Relaxed structures from a DFT study of Nb on Ru's site at the intrinsic stacking fault on (111) in Ru (Fm-3m)

They can include metastable forms, forms that only their symmetry keeps from distorting, and reference structures, such as a clean host or a free molecule. Many lattices were held, and may come from another functional. Learned potentials proposed many of the starting structures, and made any amorphous part.

A periodic cell with the fault and a point defect at one site (1 Nb and 131 Ru atoms), relaxed in r2SCAN:
132
Lattice="8.0307 -4.6366 0 0 9.2731 0 0 0 23.9451" pbc="T T T"
Ru 4.016 -2.318 0.043
Ru 6.691 -2.318 0.044
Ru -0.001 0 0.044
Ru 2.678 0 0.044
Ru 5.354 0 0.043
Ru 1.338 2.319 0.044
Ru 4.016 2.319 0.044
Ru 6.692 2.318 0.043
Ru 0 4.637 0.043
Ru 2.677 4.637 0.043
Ru 5.354 4.636 0.043
Ru 1.338 6.954 0.044
Ru 5.354 -3.092 2.228
Ru 1.338 -0.772 2.225
Ru 4.013 -0.771 2.222
Ru 6.693 -0.773 2.228
Ru 0.001 1.545 2.225
Ru 2.676 1.545 2.225
Ru 5.353 1.545 2.228
Ru 1.338 3.861 2.222
Ru 4.014 3.864 2.228
Ru 6.695 3.865 2.222
Ru -0.001 6.183 2.228
Ru 2.678 6.183 2.228
Ru 5.354 -1.545 4.418
Ru 8.029 -1.544 4.409
Ru 1.338 0.773 4.414
Ru 4.018 0.773 4.409
Ru 6.692 0.773 4.421
Ru 2.678 3.093 4.409
Ru 5.354 3.091 4.418
Ru 8.03 3.089 4.409
Ru 1.338 5.409 4.418
Ru 4.015 5.409 4.421
Ru 6.69 5.41 4.409
Ru 2.678 7.725 4.409
Ru 6.687 -2.315 6.583
Ru 0.005 0.003 6.586
Ru 2.672 0.003 6.586
Ru 5.354 0.002 6.584
Ru 8.029 -0.001 6.584
Ru 1.338 2.313 6.586
Ru 4.021 2.321 6.583
Ru 6.694 2.317 6.584
Ru 2.679 4.635 6.584
Ru 5.354 4.639 6.584
Ru 1.338 6.949 6.583
Ru 4.013 6.954 6.584
Ru 5.356 -3.082 8.798
Ru 7.998 -3.072 8.753
Ru 4.007 -0.768 8.802
Ru 6.686 -0.779 8.798
Ru 2.71 1.564 8.753
Ru 5.352 1.554 8.798
Ru 1.338 3.854 8.802
Ru 4.022 3.858 8.798
Ru 6.701 3.869 8.802
Ru 0.008 6.18 8.798
Ru 2.668 6.18 8.798
Ru 1.338 8.463 8.753
Ru 5.354 -1.546 10.966
Ru 8.024 -1.522 10.962
Nb 1.338 0.773 10.952
Ru 4.039 0.767 10.962
Ru 6.692 0.773 10.963
Ru 2.683 3.114 10.962
Ru 5.353 3.091 10.966
Ru 8.014 3.074 10.962
Ru 1.338 5.41 10.966
Ru 4.015 5.409 10.963
Ru 6.669 5.403 10.962
Ru 2.694 7.71 10.962
Ru 5.352 -3.088 13.078
Ru 8.014 -3.082 13.096
Ru 4.01 -0.769 13.073
Ru 6.689 -0.773 13.078
Ru 5.355 1.548 13.078
Ru 2.693 1.555 13.096
Ru 1.338 3.857 13.073
Ru 4.018 3.864 13.078
Ru 6.698 3.867 13.073
Ru 0.002 6.18 13.078
Ru 2.675 6.18 13.078
Ru 1.338 8.481 13.096
Ru 5.353 -1.545 15.234
Ru 1.338 0.773 15.208
Ru 6.692 0.773 15.239
Ru 5.354 3.091 15.234
Ru 1.338 5.409 15.234
Ru 4.015 5.409 15.239
Ru 8.027 -1.539 15.255
Ru 4.023 0.773 15.255
Ru 2.681 3.098 15.255
Ru 8.027 3.084 15.255
Ru 6.684 5.41 15.255
Ru 2.681 7.721 15.255
Ru 6.695 -2.32 17.446
Ru 5.353 0.002 17.447
Ru 8.03 -0.002 17.447
Ru 4.012 2.317 17.446
Ru 6.694 2.318 17.447
Ru 2.678 4.635 17.447
Ru 5.355 4.638 17.447
Ru 1.338 6.958 17.446
Ru 4.014 6.955 17.447
Ru 0.001 0.001 17.45
Ru 2.675 0.001 17.45
Ru 1.338 2.317 17.45
Ru 5.353 -3.091 19.62
Ru 1.338 -0.772 19.618
Ru 4.015 -0.773 19.616
Ru 6.692 -0.772 19.62
Ru 0.001 1.545 19.618
Ru 2.676 1.545 19.618
Ru 5.354 1.545 19.62
Ru 1.338 3.864 19.616
Ru 4.016 3.864 19.62
Ru 6.692 3.864 19.616
Ru 0 6.182 19.62
Ru 2.677 6.182 19.62
Ru 6.693 -3.863 21.807
Ru 2.676 -1.545 21.807
Ru 5.354 -1.545 21.807
Ru 1.338 0.773 21.805
Ru 4.014 0.773 21.807
Ru 6.692 0.773 21.804
Ru 0 3.09 21.807
Ru 2.677 3.09 21.807
Ru 5.354 3.091 21.807
Ru 1.338 5.409 21.807
Ru 4.015 5.409 21.804
Ru 0.001 7.728 21.807

A periodic cell with the fault and a point defect at one site (1 Nb and 131 Ru atoms), relaxed in r2SCAN:
132
Lattice="8.0307 -4.6366 0 0 9.2731 0 0 0 23.9451" pbc="T T T"
Ru 4.016 -2.318 0.042
Ru 6.692 -2.319 0.042
Ru 0.002 0.001 0.035
Ru 2.677 0 0.039
Ru 5.352 0.001 0.035
Ru 1.338 2.318 0.039
Ru 4.016 2.318 0.039
Ru 6.692 2.318 0.042
Ru 0.001 4.637 0.042
Ru 2.677 4.634 0.035
Ru 5.353 4.637 0.042
Ru 1.338 6.955 0.042
Ru 5.354 -3.091 2.23
Ru 8.029 -3.092 2.217
Ru 4.017 -0.774 2.217
Ru 6.692 -0.773 2.228
Ru 2.677 1.546 2.222
Ru 5.356 1.544 2.217
Ru 1.339 3.866 2.217
Ru 4.015 3.866 2.217
Ru 6.692 3.864 2.228
Ru 0 6.182 2.23
Ru 2.677 6.182 2.228
Ru 1.336 8.499 2.217
Ru 6.692 -3.861 4.412
Ru 5.351 -1.547 4.412
Ru 8.02 -1.539 4.404
Ru 1.341 0.774 4.41
Ru 4.013 0.774 4.41
Ru 6.692 0.776 4.412
Ru 2.677 3.088 4.41
Ru 5.364 3.097 4.404
Ru 1.336 5.408 4.412
Ru 4.018 5.408 4.412
Ru 0.003 7.726 4.412
Ru 2.677 7.715 4.404
Ru 2.677 -0.028 6.55
Ru 1.314 2.332 6.55
Ru 4.04 2.332 6.55
Ru 6.698 -2.311 6.587
Ru 0.012 0.007 6.6
Ru 5.341 0.007 6.6
Ru 8.027 -0.008 6.587
Ru 6.687 2.325 6.587
Ru 2.677 4.622 6.6
Ru 5.357 4.628 6.587
Ru 1.347 6.956 6.587
Ru 4.006 6.956 6.587
Ru 5.354 -3.091 8.798
Ru 7.992 -3.098 8.803
Ru 4.041 -0.803 8.803
Ru 6.69 -0.771 8.805
Nb 2.677 1.546 8.763
Ru 5.393 1.539 8.803
Ru 1.325 3.901 8.803
Ru 4.029 3.901 8.803
Ru 6.695 3.865 8.805
Ru 0 6.182 8.798
Ru 2.677 6.179 8.805
Ru 1.313 8.47 8.803
Ru 2.677 -1.538 10.961
Ru 5.355 -1.546 10.974
Ru 1.33 0.768 10.99
Ru 4.024 0.768 10.99
Ru 6.693 0.772 10.974
Ru 0.006 3.087 10.961
Ru 2.677 3.101 10.99
Ru 5.347 3.087 10.961
Ru 8.03 3.09 10.974
Ru 1.338 5.411 10.974
Ru 4.016 5.411 10.974
Ru 6.691 5.409 10.974
Ru 5.354 -3.091 13.08
Ru 8.026 -3.087 13.087
Ru 4.015 -0.779 13.087
Ru 6.693 -0.773 13.075
Ru 2.677 1.546 13.074
Ru 5.359 1.549 13.087
Ru 1.333 3.866 13.087
Ru 4.021 3.866 13.087
Ru 6.691 3.863 13.075
Ru 0 6.182 13.08
Ru 2.677 6.183 13.075
Ru 1.339 8.494 13.087
Ru 6.695 -3.866 15.245
Ru 2.677 -1.543 15.232
Ru 5.354 -1.542 15.245
Ru 1.333 0.77 15.241
Ru 4.021 0.77 15.241
Ru 6.69 0.771 15.245
Ru 0.002 3.09 15.232
Ru 2.677 3.097 15.241
Ru 5.352 3.09 15.232
Ru 1.341 5.408 15.245
Ru 4.013 5.408 15.245
Ru 0 7.731 15.245
Ru 4.017 -2.319 17.448
Ru 6.691 -2.319 17.448
Ru 0 0 17.444
Ru 2.677 0.002 17.445
Ru 5.354 0 17.444
Ru 1.34 2.317 17.445
Ru 4.014 2.317 17.445
Ru 6.694 2.318 17.448
Ru 0 4.638 17.448
Ru 2.677 4.637 17.444
Ru 5.354 4.638 17.448
Ru 1.337 6.954 17.448
Ru 5.354 -3.091 19.611
Ru 1.339 -0.773 19.617
Ru 4.014 -0.773 19.617
Ru 6.693 -0.773 19.617
Ru 0.001 1.546 19.617
Ru 2.677 1.546 19.611
Ru 5.353 1.546 19.617
Ru 1.338 3.863 19.617
Ru 4.016 3.863 19.617
Ru 6.692 3.864 19.617
Ru 0 6.182 19.611
Ru 2.677 6.183 19.617
Ru 6.692 -3.863 21.803
Ru 5.354 -1.546 21.803
Ru 8.03 -1.545 21.803
Ru 1.338 0.772 21.803
Ru 4.016 0.772 21.803
Ru 6.693 0.773 21.803
Ru 2.677 3.092 21.803
Ru 5.355 3.092 21.803
Ru 1.338 5.409 21.803
Ru 4.016 5.409 21.803
Ru 0 7.727 21.803
Ru 2.677 7.726 21.803

A periodic cell with the fault and a point defect at one site (1 Nb and 131 Ru atoms), relaxed in r2SCAN:
132
Lattice="8.0307 -4.6366 0 0 9.2731 0 0 0 23.9451" pbc="T T T"
Ru 4.015 -2.318 0.043
Ru 6.693 -2.316 0.033
Ru 0 0 0.035
Ru 2.679 -0.001 0.033
Ru 5.354 0 0.045
Ru 1.338 2.32 0.033
Ru 4.015 2.318 0.043
Ru 6.69 2.317 0.033
Ru 0 4.637 0.043
Ru 2.677 4.637 0.045
Ru 5.352 4.635 0.033
Ru 1.34 6.954 0.033
Ru 5.346 -3.086 2.217
Ru 1.335 -0.771 2.22
Ru 4.017 -0.77 2.219
Ru 6.689 -0.773 2.219
Ru 0 1.542 2.22
Ru 5.356 1.543 2.219
Ru 2.685 1.55 2.217
Ru 1.342 3.864 2.219
Ru 4.014 3.867 2.219
Ru 6.696 3.866 2.22
Ru 0 6.173 2.217
Ru 2.675 6.179 2.219
Ru 6.671 -3.851 4.375
Ru 5.35 -1.55 4.414
Ru 2.664 -1.538 4.431
Ru 1.36 0.785 4.375
Ru 4.013 0.779 4.414
Ru 6.699 0.772 4.414
Ru 0 3.076 4.431
Ru 2.681 3.086 4.414
Ru 5.367 3.098 4.431
Ru 1.332 5.408 4.414
Ru 4.018 5.415 4.414
Ru 0 7.703 4.375
Ru 4.016 -2.319 6.592
Ru 6.675 -2.287 6.594
Nb 0 0 6.591
Ru 2.713 -0.001 6.594
Ru 5.354 0 6.591
Ru 1.356 2.35 6.594
Ru 4.014 2.318 6.592
Ru 6.673 2.288 6.594
Ru 0 4.638 6.592
Ru 2.677 4.637 6.591
Ru 5.318 4.636 6.594
Ru 1.357 6.924 6.594
Ru 5.366 -3.098 8.799
Ru 1.362 -0.787 8.842
Ru 4.006 -0.779 8.806
Ru 6.703 -0.777 8.806
Ru 2.665 1.538 8.799
Ru 0 1.573 8.842
Ru 5.353 1.557 8.806
Ru 1.328 3.859 8.806
Ru 4.025 3.857 8.806
Ru 6.668 3.85 8.842
Ru 0 6.196 8.799
Ru 2.678 6.193 8.806
Ru 6.69 -3.862 10.976
Ru 2.681 -1.548 10.978
Ru 5.355 -1.546 10.969
Ru 1.341 0.774 10.976
Ru 4.015 0.772 10.969
Ru 6.692 0.774 10.969
Ru 0 3.096 10.978
Ru 2.676 3.091 10.969
Ru 5.35 3.089 10.978
Ru 1.339 5.41 10.969
Ru 4.016 5.409 10.969
Ru 0 7.725 10.976
Ru 5.354 -3.091 13.075
Ru 1.337 -0.772 13.081
Ru 4.017 -0.772 13.076
Ru 6.691 -0.771 13.076
Ru 0 1.544 13.081
Ru 2.677 1.545 13.075
Ru 5.353 1.544 13.076
Ru 1.34 3.865 13.076
Ru 4.013 3.864 13.076
Ru 6.693 3.864 13.081
Ru 0 6.182 13.075
Ru 2.677 6.18 13.076
Ru 6.691 -3.863 15.24
Ru 2.678 -1.546 15.235
Ru 5.352 -1.546 15.239
Ru 1.34 0.773 15.24
Ru 4.015 0.774 15.239
Ru 6.694 0.772 15.239
Ru 0 3.092 15.235
Ru 2.678 3.09 15.239
Ru 5.353 3.091 15.235
Ru 1.337 5.409 15.239
Ru 4.015 5.411 15.239
Ru 0 7.726 15.24
Ru 4.016 -2.319 17.441
Ru 6.693 -2.318 17.443
Ru 0 0 17.44
Ru 2.677 0 17.443
Ru 5.354 0 17.44
Ru 1.338 2.318 17.443
Ru 4.014 2.318 17.441
Ru 6.692 2.319 17.443
Ru 0 4.638 17.441
Ru 2.677 4.637 17.44
Ru 5.354 4.636 17.443
Ru 1.338 6.955 17.443
Ru 5.352 -3.09 19.611
Ru 1.339 -0.773 19.613
Ru 4.016 -0.773 19.612
Ru 6.692 -0.772 19.612
Ru 0 1.546 19.613
Ru 2.678 1.546 19.611
Ru 5.354 1.545 19.612
Ru 1.339 3.864 19.612
Ru 4.015 3.864 19.612
Ru 6.692 3.863 19.613
Ru 0 6.18 19.611
Ru 2.677 6.182 19.612
Ru 6.692 -3.864 21.799
Ru 2.676 -1.545 21.797
Ru 5.355 -1.545 21.801
Ru 1.338 0.773 21.799
Ru 4.015 0.772 21.801
Ru 6.692 0.773 21.801
Ru 0 3.09 21.797
Ru 2.676 3.091 21.801
Ru 5.355 3.092 21.797
Ru 1.339 5.41 21.801
Ru 4.016 5.409 21.801
Ru 0 7.728 21.799

A periodic cell with the fault and a point defect at one site (1 Nb and 131 Ru atoms), relaxed in r2SCAN:
132
Lattice="8.0307 -4.6366 0 0 9.2731 0 0 0 23.9451" pbc="T T T"
Ru 6.696 -2.313 0.039
Ru 2.677 -0.026 0
Ru 8.028 -0.006 0.039
Ru 1.316 2.331 0
Ru 4.037 2.331 0
Ru 6.688 2.324 0.039
Ru 5.356 4.63 0.039
Ru 1.345 6.956 0.039
Ru 4.009 6.956 0.039
Ru 0.014 0.008 0.053
Ru 5.34 0.008 0.053
Ru 2.677 4.621 0.053
Ru 5.354 -3.091 2.229
Ru 7.993 -3.091 2.229
Ru 4.034 -0.806 2.229
Ru 6.693 -0.773 2.23
Nb 2.677 1.546 2.228
Ru 5.392 1.545 2.229
Ru 1.32 3.897 2.229
Ru 4.034 3.897 2.229
Ru 6.691 3.863 2.23
Ru 0 6.182 2.229
Ru 2.677 6.183 2.23
Ru 1.319 8.468 2.229
Ru 2.677 -1.531 4.413
Ru 5.356 -1.538 4.426
Ru 6.687 0.767 4.426
Ru 0.013 3.084 4.413
Ru 5.341 3.084 4.413
Ru 8.029 3.098 4.426
Ru 1.346 5.407 4.426
Ru 4.008 5.407 4.426
Ru 6.698 5.404 4.426
Ru 1.317 0.76 4.462
Ru 4.037 0.76 4.462
Ru 2.677 3.116 4.462
Ru 4.018 -2.319 6.601
Ru 6.691 -2.32 6.601
Ru 2.677 0.004 6.602
Ru 5.363 -0.005 6.605
Ru 1.342 2.316 6.602
Ru 4.012 2.316 6.602
Ru 6.694 2.317 6.601
Ru 0.001 4.639 6.601
Ru 2.677 4.647 6.605
Ru 5.353 4.639 6.601
Ru 8.022 4.631 6.605
Ru 1.336 6.955 6.601
Ru 5.354 -3.091 8.798
Ru 8.029 -3.091 8.811
Ru 4.016 -0.775 8.811
Ru 6.692 -0.772 8.802
Ru 2.677 1.546 8.807
Ru 5.356 1.546 8.811
Ru 1.337 3.865 8.811
Ru 4.017 3.865 8.811
Ru 6.693 3.864 8.802
Ru 0 6.182 8.798
Ru 2.677 6.181 8.802
Ru 1.338 8.499 8.811
Ru 6.692 -3.864 10.965
Ru 2.677 -1.545 10.969
Ru 5.354 -1.546 10.965
Ru 1.338 0.773 10.967
Ru 4.015 0.773 10.967
Ru 6.693 0.773 10.965
Ru 0 3.091 10.969
Ru 2.677 3.091 10.967
Ru 5.353 3.091 10.969
Ru 1.338 5.41 10.965
Ru 4.016 5.41 10.965
Ru 0 7.727 10.965
Ru 5.354 -3.091 13.07
Ru 1.338 -0.773 13.073
Ru 4.016 -0.773 13.073
Ru 6.692 -0.773 13.071
Ru 0 1.545 13.073
Ru 2.677 1.546 13.073
Ru 5.354 1.545 13.073
Ru 1.339 3.864 13.073
Ru 4.015 3.864 13.073
Ru 6.693 3.864 13.071
Ru 0 6.182 13.07
Ru 2.677 6.182 13.071
Ru 6.692 -3.863 15.233
Ru 5.353 -1.546 15.233
Ru 8.029 -1.544 15.233
Ru 1.337 0.772 15.234
Ru 4.017 0.772 15.234
Ru 6.693 0.774 15.233
Ru 2.677 3.092 15.234
Ru 5.356 3.092 15.233
Ru 1.338 5.409 15.233
Ru 4.016 5.409 15.233
Ru 0.001 7.727 15.233
Ru 2.677 7.725 15.233
Ru 4.016 -2.318 17.438
Ru 6.692 -2.319 17.438
Ru 0.001 0 17.434
Ru 2.677 0 17.437
Ru 5.353 0 17.434
Ru 1.339 2.318 17.437
Ru 4.015 2.318 17.437
Ru 6.692 2.318 17.438
Ru 0 4.637 17.438
Ru 2.677 4.636 17.434
Ru 5.354 4.637 17.438
Ru 1.338 6.955 17.438
Ru 5.354 -3.091 19.617
Ru 8.029 -3.092 19.604
Ru 4.017 -0.774 19.604
Ru 6.693 -0.773 19.613
Ru 2.677 1.546 19.607
Ru 5.356 1.544 19.604
Ru 1.339 3.866 19.604
Ru 4.015 3.866 19.604
Ru 6.692 3.864 19.613
Ru 0 6.182 19.617
Ru 2.677 6.182 19.613
Ru 1.336 8.499 19.604
Ru 6.69 -3.861 21.796
Ru 5.352 -1.549 21.796
Ru 8.022 -1.541 21.793
Ru 1.342 0.775 21.796
Ru 4.012 0.775 21.796
Ru 6.694 0.776 21.796
Ru 2.677 3.087 21.796
Ru 5.362 3.096 21.793
Ru 1.335 5.41 21.796
Ru 4.019 5.41 21.796
Ru 0.001 7.724 21.796
Ru 2.677 7.718 21.793

A periodic cell with the fault and a point defect at one site (1 Nb and 131 Ru atoms), relaxed in r2SCAN:
132
Lattice="8.0307 -4.6366 0 0 9.2731 0 0 0 23.9451" pbc="T T T"
Ru 4.015 -2.318 0.044
Ru 6.674 -2.287 0.044
Nb 0 0 0.044
Ru 2.714 0 0.044
Ru 5.354 0 0.044
Ru 1.357 2.35 0.044
Ru 4.015 2.318 0.044
Ru 6.674 2.287 0.044
Ru 0 4.637 0.044
Ru 2.677 4.637 0.044
Ru 5.317 4.637 0.044
Ru 1.357 6.923 0.044
Ru 5.368 -3.099 2.222
Ru 4.011 -0.779 2.234
Ru 6.699 -0.773 2.234
Ru 2.663 1.537 2.222
Ru 5.351 1.552 2.234
Ru 1.331 3.863 2.234
Ru 4.019 3.858 2.234
Ru 0 6.198 2.222
Ru 2.68 6.188 2.234
Ru 1.362 -0.786 2.273
Ru 0 1.573 2.273
Ru 6.669 3.85 2.273
Ru 6.696 -3.866 4.428
Ru 2.684 -1.55 4.433
Ru 5.356 -1.543 4.428
Ru 1.335 0.771 4.428
Ru 4.017 0.77 4.428
Ru 6.689 0.773 4.428
Ru 0 3.099 4.433
Ru 2.675 3.094 4.428
Ru 5.347 3.087 4.433
Ru 1.341 5.41 4.428
Ru 4.014 5.407 4.428
Ru 0 7.732 4.428
Ru 4.015 -2.318 6.594
Ru 6.691 -2.317 6.604
Ru 0 0 6.601
Ru 2.679 0.001 6.604
Ru 5.354 0 6.592
Ru 1.34 2.32 6.604
Ru 4.015 2.318 6.594
Ru 6.692 2.316 6.604
Ru 0 4.637 6.594
Ru 2.677 4.637 6.592
Ru 5.352 4.637 6.604
Ru 1.339 6.953 6.604
Ru 5.356 -3.092 8.808
Ru 1.338 -0.773 8.805
Ru 4.015 -0.772 8.803
Ru 6.692 -0.774 8.803
Ru 0 1.545 8.805
Ru 2.674 1.544 8.808
Ru 5.355 1.545 8.803
Ru 1.339 3.863 8.803
Ru 4.016 3.865 8.803
Ru 6.692 3.864 8.805
Ru 0 6.185 8.808
Ru 2.676 6.182 8.803
Ru 6.692 -3.864 10.965
Ru 2.678 -1.546 10.964
Ru 5.354 -1.545 10.964
Ru 1.339 0.773 10.965
Ru 4.016 0.772 10.964
Ru 6.692 0.773 10.964
Ru 0 3.092 10.964
Ru 2.677 3.092 10.964
Ru 5.353 3.091 10.964
Ru 1.339 5.409 10.964
Ru 4.015 5.409 10.964
Ru 0 7.727 10.965
Ru 5.353 -3.091 13.07
Ru 1.339 -0.773 13.069
Ru 4.016 -0.772 13.07
Ru 6.692 -0.773 13.07
Ru 0 1.546 13.069
Ru 2.678 1.546 13.07
Ru 5.354 1.545 13.07
Ru 1.339 3.864 13.07
Ru 4.015 3.864 13.07
Ru 6.692 3.864 13.069
Ru 0 6.181 13.07
Ru 2.677 6.181 13.07
Ru 6.692 -3.864 15.229
Ru 2.674 -1.544 15.226
Ru 5.355 -1.545 15.231
Ru 1.338 0.773 15.229
Ru 4.015 0.772 15.231
Ru 6.692 0.774 15.231
Ru 0 3.088 15.226
Ru 2.676 3.091 15.231
Ru 5.356 3.092 15.226
Ru 1.339 5.41 15.231
Ru 4.016 5.408 15.231
Ru 0 7.728 15.229
Ru 4.015 -2.318 17.44
Ru 6.692 -2.316 17.43
Ru 0 0 17.433
Ru 2.679 -0.001 17.43
Ru 5.354 0 17.442
Ru 1.339 2.32 17.43
Ru 4.015 2.318 17.44
Ru 6.691 2.317 17.43
Ru 0 4.636 17.44
Ru 2.677 4.637 17.442
Ru 5.352 4.636 17.43
Ru 1.34 6.954 17.43
Ru 5.347 -3.087 19.601
Ru 1.335 -0.771 19.605
Ru 4.017 -0.77 19.606
Ru 6.689 -0.773 19.606
Ru 0 1.541 19.605
Ru 2.684 1.55 19.601
Ru 5.356 1.543 19.606
Ru 1.341 3.864 19.606
Ru 4.014 3.867 19.606
Ru 6.696 3.866 19.605
Ru 0 6.174 19.601
Ru 2.675 6.18 19.606
Ru 6.669 -3.85 21.761
Ru 5.351 -1.552 21.799
Ru 2.663 -1.537 21.812
Ru 1.362 0.786 21.761
Ru 4.011 0.779 21.799
Ru 6.699 0.773 21.799
Ru 0 3.075 21.812
Ru 2.68 3.085 21.799
Ru 5.368 3.099 21.812
Ru 1.331 5.41 21.799
Ru 4.019 5.415 21.799
Ru 0 7.7 21.761
